Relaxed structures: Ta2Ni7

In Ta2Ni7, every Ta atom was replaced by Ti, V or Mo. Each began in the structure of Ta2Ni7, and the atoms and the lattice relaxed within its symmetry.

Ta2Ni7 (C2/m), relaxed in PBEsol (VASP):
{"group": "C2/m", "cell": {"a": 4.517, "b": 7.962, "c": 6.127, "beta": 107.09}, "sites": [["Ni", "2a", 0, 0, 0], ["Ni", "4e", 0.25, 0.25, 0], ["Ni", "8j", 0.1407, 0.1598, 0.3489], ["Ta", "4i", 0.1106, 0.5, 0.2646]]}

V2Ni7 (started in C2/m), unstable to distortion according to a learned potential, relaxed in PBEsol (VASP) (doubtful: it relaxed to a cell whose proportions differ from the given one's by over 8%):
{"group": "Fmmm", "cell": {"a": 4.353, "b": 7.996, "c": 11.351}, "sites": [["Ni", "4a", 0, 0, 0], ["Ni", "8e", 0.25, 0.25, 0], ["Ni", "16m", 0, 0.151, 0.179], ["V", "8i", 0, 0, 0.3718]]}

Mo2Ni7 (started in C2/m), unstable to distortion according to a learned potential, relaxed in PBEsol (VASP) (doubtful: it relaxed to a cell whose proportions differ from the given one's by over 8%):
{"group": "Fmmm", "cell": {"a": 4.424, "b": 7.994, "c": 11.55}, "sites": [["Mo", "8i", 0, 0, 0.374], ["Ni", "4a", 0, 0, 0], ["Ni", "8e", 0.25, 0.25, 0], ["Ni", "16m", 0, 0.1528, 0.1782]]}

V2Ni7 (C2/m), held on the lattice of Ta2Ni7, relaxed in r2SCAN (VASP):
{"group": "C2/m", "cell": {"a": 4.529, "b": 8.001, "c": 6.154, "beta": 107.27}, "sites": [["Ni", "2a", 0, 0, 0], ["Ni", "4e", 0.25, 0.25, 0], ["Ni", "8j", 0.1496, 0.1551, 0.3525], ["V", "4i", 0.1169, 0.5, 0.263]]}

V2Ni7 (C2/m), held on the lattice of Ta2Ni7, relaxed in PBEsol (VASP):
{"group": "C2/m", "cell": {"a": 4.517, "b": 7.963, "c": 6.127, "beta": 107.09}, "sites": [["Ni", "2a", 0, 0, 0], ["Ni", "4e", 0.25, 0.25, 0], ["Ni", "8j", 0.1466, 0.1556, 0.3521], ["V", "4i", 0.115, 0.5, 0.2619]]}
